Relaxed surfaces of TiAl5 (P6322)

Miller indices refer to the conventional cell with roughly a = 4.9 Å, c = 9.2 Å. A slab's termination, or an adsorbate's site, needn't be the most stable one. Unless it was free, the lattice is the bulk crystal's, which may come from another functional.

A (11-20) slab (50 Al and 10 Ti atoms, net moment 9.4 μB), relaxed in r2SCAN:
60
Lattice="8.5274 0 0 0 9.1213 0 0 0 26.191" pbc="T T F"
Al 0 0 7.461
Al 2.838 0.032 7.504
Al 5.69 9.089 7.504
Ti 7.112 2.247 8.183
Ti 1.415 6.875 8.183
Al 4.327 2.227 8.26
Al 1.349 2.275 8.254
Al 7.178 6.846 8.254
Al 4.201 6.894 8.26
Al 0 4.561 8.861
Al 5.722 4.519 8.971
Al 2.805 4.603 8.971
Al 4.264 0 9.937
Al 7.118 0.033 9.903
Al 1.409 9.088 9.903
Ti 2.827 2.264 10.607
Ti 5.7 6.858 10.607
Al 5.688 2.286 10.679
Al 8.524 2.3 10.662
Al 0.003 6.821 10.662
Al 2.84 6.835 10.679
Al 1.434 4.563 11.428
Al 4.264 4.561 11.404
Al 7.094 4.558 11.428
Al 0 0 12.312
Al 2.837 0.007 12.317
Al 5.69 9.115 12.317
Al 1.429 2.28 13.095
Al 4.256 2.28 13.095
Ti 7.103 2.28 13.095
Ti 1.424 6.841 13.095
Al 4.272 6.841 13.095
Al 7.099 6.841 13.095
Al 0 4.561 13.879
Al 2.837 4.554 13.874
Al 5.69 4.567 13.874
Al 4.264 0 14.787
Al 7.094 0.002 14.763
Al 1.434 9.119 14.763
Al 5.688 2.274 15.512
Al 8.524 2.261 15.529
Al 2.84 6.847 15.512
Al 0.003 6.861 15.529
Ti 2.827 2.297 15.584
Ti 5.7 6.824 15.584
Al 7.118 4.527 16.288
Al 1.409 4.594 16.288
Al 4.264 4.561 16.254
Al 5.722 0.042 17.22
Al 2.805 9.08 17.22
Al 0 0 17.33
Al 1.349 2.285 17.937
Al 4.327 2.334 17.931
Al 4.201 6.788 17.931
Al 7.178 6.836 17.937
Ti 7.112 2.314 18.008
Ti 1.415 6.807 18.008
Al 2.838 4.528 18.687
Al 0 4.561 18.73
Al 5.69 4.593 18.687

A (0001) slab (20 Al and 4 Ti atoms, net moment 3.8 μB), relaxed in r2SCAN with the first 12 atoms held:
24
Lattice="4.9233 0 0 -2.4616 4.2637 0 0 0 30.6624" pbc="T T F"
Al 0 0 11.911
Al 2.462 1.421 11.911
Ti 0 2.842 11.911
Al 3.279 0 14.191
Al 0.822 1.424 14.191
Al -1.639 2.84 14.191
Al 0 0 16.471
Ti 2.462 1.421 16.471
Al 0 2.842 16.471
Al 1.644 0 18.752
Al -0.822 1.424 18.752
Al 1.639 2.84 18.752
Al 0 2.842 7.335
Al 0 0 7.432
Ti 2.462 1.421 7.373
Al -0.832 1.446 9.639
Al 1.626 2.82 9.639
Al -0.794 4.261 9.639
Al 0 0 20.918
Al 2.462 1.421 20.968
Ti 0 2.842 21.085
Al 3.334 0.098 23.226
Al 0.879 1.327 23.226
Al 3.171 2.839 23.226

A (10-10) slab (30 Al and 6 Ti atoms, net moment 4.4 μB), relaxed in r2SCAN:
36
Lattice="4.9233 0 0 0 9.1213 0 0 0 27.491" pbc="T T F"
Al 0.136 2.345 7.65
Al 3.673 4.676 7.907
Al 4.142 0.012 8.778
Ti 2.58 2.284 8.801
Al 1.172 4.566 8.852
Al 2.531 6.876 8.911
Ti 0.052 6.777 10.039
Al 1.651 9.097 10.079
Al 0.129 2.275 10.269
Al 3.424 4.486 10.472
Al 4.142 9.1 11.54
Al 2.503 6.862 11.625
Al 2.472 2.221 11.666
Al 0.905 4.596 11.684
Ti 4.919 2.296 13.009
Al 0.011 6.833 13.005
Al 1.632 9.103 13.003
Al 3.289 4.561 13.158
Al 4.096 0 14.333
Al 2.45 2.272 14.486
Al 0.83 4.543 14.488
Ti 2.466 6.857 14.482
Al 1.557 0.035 15.807
Al 4.913 6.782 15.826
Al 4.882 2.302 15.867
Al 3.243 4.54 15.951
Al 3.961 9.047 17.019
Al 2.333 6.836 17.222
Al 0.811 4.536 17.412
Ti 2.409 2.216 17.452
Al 1.29 0.006 18.639
Al 4.854 2.315 18.58
Al 3.243 4.572 18.713
Ti 4.805 6.844 18.69
Al 3.712 0.115 19.584
Al 2.326 6.906 19.841

A (10-11) slab (60 Al and 12 Ti atoms, net moment 5.4 μB), relaxed in r2SCAN:
72
Lattice="4.9233 0 0 0 20.1373 0 0 0 26.2876" pbc="T T F"
Al 0.081 7.277 7.819
Al 1.272 19.676 7.813
Al 2.495 17.236 7.908
Al 0.849 4.692 8.102
Al 3.481 14.777 8.162
Al 4.823 1.997 8.437
Al 2.428 12.251 8.45
Al 1.614 9.522 8.608
Al 3.79 19.506 8.734
Ti 2.532 6.829 8.858
Ti 0.033 17.038 8.944
Al 3.293 4.149 9.186
Al 0.928 14.35 9.246
Ti 2.376 1.491 9.543
Ti 4.915 11.653 9.506
Al 4.079 8.961 9.786
Al 0.034 6.208 10.273
Al 1.562 18.95 10.27
Al 2.504 16.295 10.377
Al 0.851 3.515 10.617
Al 3.358 13.643 10.665
Al 4.828 0.874 10.912
Al 2.466 10.971 10.871
Al 1.698 8.295 11.118
Al 4.097 18.321 11.312
Al 2.518 5.612 11.47
Al 0.048 15.701 11.58
Al 3.28 2.95 11.798
Al 0.833 13.03 11.848
Al 0.026 10.373 12.108
Al 2.499 0.322 12.283
Al 4.147 7.697 12.427
Al 1.691 17.699 12.657
Ti 0.045 4.994 12.822
Ti 2.498 15.043 12.89
Al 0.79 2.326 13.144
Al 3.282 12.395 13.144
Ti 2.498 9.746 13.398
Ti 0.045 19.796 13.466
Al 1.691 7.09 13.631
Al 4.147 17.093 13.86
Al 2.499 4.33 14.005
Al 0.026 14.417 14.18
Al 0.833 11.76 14.44
Al 3.28 1.702 14.489
Al 0.048 9.089 14.707
Al 2.518 19.178 14.818
Al 4.097 6.469 14.976
Al 1.698 16.494 15.17
Al 4.828 3.778 15.376
Al 2.466 13.818 15.417
Al 3.358 11.147 15.622
Al 0.851 1.137 15.67
Al 2.504 8.495 15.911
Al 1.562 5.839 16.017
Al 0.034 18.582 16.015
Al 4.079 15.828 16.501
Ti 2.376 3.161 16.745
Ti 4.915 13.137 16.781
Al 0.928 10.439 17.042
Al 3.293 0.503 17.101
Ti 0.033 7.751 17.343
Ti 2.532 17.96 17.43
Al 3.79 5.283 17.554
Al 1.614 15.268 17.679
Al 2.428 12.538 17.837
Al 4.823 2.655 17.851
Al 3.481 10.013 18.126
Al 0.849 20.098 18.186
Al 2.495 7.554 18.38
Al 1.272 5.113 18.475
Al 0.081 17.513 18.468

A (11-22) slab (50 Al and 10 Ti atoms, net moment 10.1 μB), relaxed in r2SCAN:
60
Lattice="8.5274 0 0 0 10.3652 0 0 0 24.0929" pbc="T T F"
Al 5.554 2.249 7.424
Al 8.442 2.489 7.39
Al 2.79 2.604 7.38
Al 7.087 4.84 7.742
Ti 1.354 4.886 7.705
Ti 2.974 10.197 7.68
Al 4.176 4.921 7.794
Al 0.116 10.08 7.836
Al 5.71 9.926 7.851
Al 2.809 7.294 7.994
Al 0.001 7.225 8.067
Al 5.629 7.228 8.086
Al 1.478 1.324 9.543
Al 7.116 1.28 9.545
Al 4.257 1.309 9.588
Ti 7.136 8.846 9.842
Al 0.005 3.706 9.929
Al 2.822 3.72 9.91
Ti 5.686 3.689 9.859
Al 1.46 8.873 9.871
Al 4.267 8.878 9.904
Al 1.42 6.108 10.218
Al 4.272 6.103 10.282
Al 7.106 6.092 10.265
Al 0.028 0.106 11.663
Al 2.85 0.102 11.7
Al 5.727 0.106 11.699
Ti 1.46 2.512 12.046
Al 4.31 2.512 12.046
Al 7.117 2.512 12.046
Al 0.012 7.695 12.046
Ti 2.83 7.695 12.046
Al 5.699 7.695 12.046
Al 0.028 4.919 12.43
Al 2.85 4.923 12.393
Al 5.727 4.919 12.394
Al 4.272 9.287 13.81
Al 7.106 9.298 13.828
Al 1.42 9.282 13.875
Al 0.005 1.319 14.164
Al 2.822 1.305 14.183
Ti 5.686 1.336 14.234
Al 1.46 6.517 14.222
Al 4.267 6.512 14.189
Ti 7.136 6.544 14.25
Al 1.478 3.7 14.55
Al 4.257 3.715 14.505
Al 7.116 3.745 14.548
Al 0.001 8.165 16.026
Al 5.629 8.162 16.007
Al 2.809 8.096 16.099
Al 5.71 5.464 16.242
Al 4.176 0.104 16.299
Al 0.116 5.31 16.257
Ti 1.354 0.138 16.388
Al 7.087 0.185 16.351
Ti 2.974 5.193 16.413
Al 2.79 2.421 16.713
Al 8.442 2.536 16.702
Al 5.554 2.776 16.669

A (21-30) slab (70 Al and 14 Ti atoms, net moment 11.6 μB), relaxed in r2SCAN:
84
Lattice="9.1213 0 0 0 13.0258 0 0 0 25.9806" pbc="T T F"
Al 9.087 8.568 7.472
Al 2.361 12.853 7.589
Ti 2.22 10.109 7.881
Al 0 5.879 8.008
Al 6.828 10.046 8.084
Al 4.666 1.129 8.231
Al 4.552 11.49 8.391
Al 0.024 3.167 8.546
Al 2.252 7.413 8.49
Ti 6.848 7.365 8.462
Al 0.024 0.374 8.947
Al 4.514 8.813 8.852
Al 6.892 4.689 9.022
Al 2.24 4.617 9.086
Al 9.1 10.614 9.435
Ti 2.288 1.87 9.48
Al 6.889 1.877 9.492
Al 4.605 6.152 9.52
Ti 6.796 12.158 9.846
Al 4.544 3.314 9.982
Al 9.098 7.788 10.09
Al 2.252 12.026 10.077
Al 2.281 9.286 10.598
Al 6.843 9.29 10.634
Al 4.504 0.512 10.725
Al 9.119 4.995 10.687
Ti 2.269 6.525 11.132
Al 4.589 10.803 11.086
Al 0.031 2.177 11.151
Al 6.839 6.513 11.168
Ti 6.846 3.698 11.612
Al 9.095 12.407 11.61
Al 2.293 3.718 11.688
Al 4.56 8.033 11.673
Al 6.841 0.915 12.146
Al 2.249 0.949 12.22
Al 4.532 5.246 12.156
Al 0.022 9.627 12.195
Al 4.557 2.49 12.697
Al 0.022 6.859 12.707
Ti 2.3 11.179 12.683
Al 6.845 11.173 12.673
Al 9.118 4.023 13.284
Al 2.285 8.365 13.308
Ti 6.861 8.359 13.297
Al 4.583 12.679 13.274
Al 9.093 1.266 13.825
Al 2.28 5.598 13.834
Al 6.81 5.564 13.76
Al 4.583 9.911 13.786
Al 6.854 2.795 14.293
Al -0.001 11.505 14.308
Ti 2.286 2.815 14.369
Al 4.534 7.131 14.371
Al 2.278 0 14.813
Al 4.592 4.336 14.83
Ti 6.83 13.013 14.849
Al 0.029 8.736 14.895
Al 4.558 1.517 15.293
Al 9.064 6.001 15.256
Al 2.282 10.248 15.347
Al 6.841 10.252 15.382
Al 6.813 7.512 15.904
Al 4.537 11.75 15.89
Al 9.105 3.199 15.999
Ti 2.235 7.38 16.134
Al 0.044 0.361 16.461
Al 2.328 4.635 16.489
Ti 6.849 4.643 16.501
Al 4.539 8.924 16.546
Al 6.801 1.896 16.894
Al 2.331 1.823 16.959
Al 4.585 6.139 17.034
Al 9.075 10.726 17.128
Al 4.584 3.346 17.435
Al 6.813 12.125 17.491
Ti 2.287 12.173 17.519
Al 9.112 8.049 17.589
Al 0.105 5.384 17.75
Al 2.268 9.493 17.897
Al 4.561 0.634 17.972
Ti 6.781 9.43 18.099
Al 6.922 6.686 18.391
Al 4.526 10.97 18.509

A (11-21) slab (50 Al and 10 Ti atoms, net moment 8.8 μB), relaxed in r2SCAN with the first 24 atoms held:
60
Lattice="8.5274 0 0 4.2637 9.4477 0 0 0 25.5944" pbc="T T F"
Ti 2.842 0.919 11.115
Al 5.685 0.919 11.115
Al 8.527 0.919 11.115
Al 4.264 7.736 12.108
Al 7.103 7.738 12.103
Al 9.951 7.738 12.103
Al 2.842 5.322 12.303
Ti 5.685 5.322 12.303
Al 8.527 5.322 12.303
Al 1.424 2.906 12.503
Al 4.264 2.907 12.498
Al 7.103 2.906 12.503
Al 1.421 0.277 13.491
Al 4.264 0.277 13.491
Ti 7.106 0.277 13.491
Al 5.688 7.096 14.48
Al 8.527 7.095 14.485
Al 11.367 7.096 14.48
Al 4.264 4.681 14.679
Al 7.106 4.681 14.679
Ti 9.949 4.681 14.679
Al 2.84 2.265 14.879
Al 5.688 2.265 14.879
Al 8.527 2.266 14.874
Al 4.269 8.971 7.434
Ti 5.654 6.606 7.545
Al 9.949 8.946 7.484
Al 7.095 8.977 7.492
Al 11.431 6.553 7.639
Al 7.077 4.293 7.748
Al 8.455 6.636 7.656
Al 4.25 4.191 7.765
Al 9.91 4.103 7.863
Ti 7.141 1.614 8.622
Al 4.294 1.531 8.735
Al 1.402 1.514 8.787
Al 5.676 8.321 9.786
Al 8.523 8.36 9.836
Al 11.388 8.408 9.794
Ti 9.954 5.989 9.928
Al 4.267 5.934 9.96
Al 7.089 5.947 9.961
Al 2.824 3.526 10.13
Al 5.707 3.521 10.128
Al 8.517 3.549 10.129
Al 4.234 9.091 15.817
Al 9.97 9.11 15.798
Ti 7.1 9.103 15.91
Al 7.064 6.423 16.839
Al 9.992 6.469 16.827
Al 4.239 6.419 16.941
Al 2.882 4.042 17.025
Al 8.461 4.025 16.997
Ti 5.669 4.026 17.063
Al 1.378 1.674 17.224
Al 4.301 1.654 17.248
Al 7.101 1.662 17.282
Al 8.624 8.449 18.048
Al 5.555 8.535 18.085
Ti 11.359 8.474 18.222

A (11-21) slab (100 Al and 20 Ti atoms, net moment 16.5 μB), relaxed in r2SCAN:
120
Lattice="8.5274 0 0 0 18.8954 0 0 0 26.583" pbc="T T F"
Ti 7.109 1.518 7.384
Al 1.298 1.438 7.522
Al 4.381 1.55 7.573
Al 0.04 8.33 8.438
Al 1.354 17.767 8.418
Al 4.271 17.796 8.377
Al 7.067 17.803 8.362
Ti 1.444 5.954 8.537
Al 2.87 8.32 8.495
Al 5.714 8.3 8.499
Ti 5.614 15.44 8.549
Al 7.229 5.942 8.63
Al 2.835 15.4 8.597
Al 8.428 15.467 8.642
Al 0.013 3.563 8.65
Al 4.202 5.953 8.654
Al 7.044 13.123 8.721
Al 5.765 3.537 8.765
Al 2.813 3.566 8.751
Al 1.336 12.919 8.84
Al 4.187 13.046 8.755
Ti 7.165 10.443 9.596
Ti 2.835 0.895 9.698
Al 4.315 10.354 9.699
Al 5.709 0.892 9.82
Al 8.497 0.909 9.806
Al 1.416 10.327 9.763
Al 1.431 7.666 10.783
Al 4.278 7.703 10.826
Al 7.145 7.773 10.799
Al 2.838 17.21 10.778
Al 5.668 17.175 10.754
Al 8.522 17.199 10.803
Al 0.024 5.278 10.93
Ti 5.722 5.349 10.884
Ti 1.412 14.793 10.93
Al 7.075 14.788 10.95
Al 2.854 5.293 10.96
Al 4.254 14.783 10.964
Al 1.452 2.907 11.108
Al 4.277 2.925 11.081
Al 7.105 2.91 11.119
Al 2.821 12.342 11.101
Al 5.702 12.355 11.088
Al 8.503 12.379 11.111
Al 1.424 0.291 12.133
Al 4.259 0.296 12.127
Ti 7.093 0.273 12.147
Ti 2.847 9.707 12.061
Al 0.012 9.761 12.083
Al 5.69 9.754 12.054
Al 0.005 7.089 13.103
Al 2.844 7.084 13.122
Al 5.699 7.085 13.096
Al 1.442 16.545 13.116
Al 7.094 16.548 13.112
Al 4.271 16.56 13.141
Ti 1.44 4.681 13.292
Al 4.297 4.681 13.292
Al 7.101 4.681 13.292
Al 0.018 14.128 13.292
Al 2.845 14.128 13.292
Ti 5.707 14.128 13.292
Al 4.271 11.696 13.442
Al 0.005 2.272 13.48
Al 2.844 2.278 13.461
Al 5.699 2.276 13.487
Al 1.442 11.711 13.467
Al 7.094 11.708 13.471
Ti 7.093 9.088 14.436
Al 1.424 9.07 14.45
Al 4.259 9.065 14.456
Al 0.012 18.495 14.501
Ti 2.847 18.549 14.523
Al 5.69 18.502 14.529
Al 4.277 6.436 15.502
Al 1.452 6.454 15.475
Al 7.105 6.451 15.464
Al 2.821 15.914 15.482
Al 5.702 15.902 15.495
Al 8.503 15.878 15.472
Al 2.854 4.068 15.623
Al 4.254 13.473 15.619
Al 7.075 13.469 15.633
Ti 5.722 4.012 15.7
Al 0.024 4.083 15.653
Ti 1.412 13.463 15.653
Al 7.145 1.588 15.784
Al 1.431 1.695 15.8
Al 4.278 1.658 15.757
Al 2.838 11.046 15.805
Al 5.668 11.082 15.829
Al 8.522 11.057 15.78
Al 5.709 8.469 16.763
Al 8.497 8.453 16.778
Al 1.416 17.93 16.82
Ti 2.835 8.466 16.885
Al 4.315 17.902 16.884
Ti 7.165 17.813 16.987
Al 1.336 15.338 17.743
Al 2.813 5.795 17.832
Al 5.765 5.824 17.818
Al 4.187 15.211 17.828
Al 4.202 3.408 17.929
Al 0.013 5.798 17.933
Al 8.428 12.789 17.941
Al 7.044 15.134 17.862
Ti 1.444 3.407 18.046
Al 7.229 3.419 17.953
Ti 5.614 12.817 18.034
Al 2.835 12.856 17.986
Al 0.04 1.031 18.145
Al 2.87 1.041 18.088
Al 5.714 1.061 18.084
Al 1.354 10.489 18.165
Al 4.271 10.461 18.206
Al 7.067 10.454 18.221
Al 4.381 7.811 19.01
Al 1.298 7.923 19.061
Ti 7.109 7.843 19.199
